Relaxed crystal structures

Cu4TiTe4 (P-42m), relaxed in r2SCAN:
{"group": "P-42m", "cell": {"a": 5.946, "c": 6.165}, "sites": [["Ti", "1a", 0, 0, 0], ["Cu", "2e", 0.5, 0, 0], ["Cu", "1c", 0, 0, 0.5], ["Cu", "1d", 0.5, 0.5, 0], ["Te", "4n", 0.2511, 0.2511, 0.257]]}

Cu3VTe4 (Fmm2), relaxed in r2SCAN:
{"group": "Fmm2", "cell": {"a": 8.258, "b": 8.246, "c": 11.913}, "sites": [["V", "4a", 0, 0, 0], ["Cu", "8b", 0.25, 0.25, -0.0018], ["Cu", "4a", 0, 0, 0.2394], ["Te", "8d", 0.2561, 0, 0.1245], ["Te", "8c", 0, 0.2434, 0.8709]]}

Cu4TiTe4 (Amm2), relaxed in r2SCAN:
{"group": "Amm2", "cell": {"a": 4.152, "b": 8.491, "c": 12.176}, "sites": [["Ti", "2a", 0, 0, 0], ["Cu", "4e", 0.5, 0.252, 0.0157], ["Cu", "2a", 0, 0, 0.2646], ["Cu", "2a", 0, 0, 0.7616], ["Te", "2b", 0.5, 0, 0.1414], ["Te", "2b", 0.5, 0, 0.6357], ["Te", "4d", 0, 0.2544, 0.8847]]}
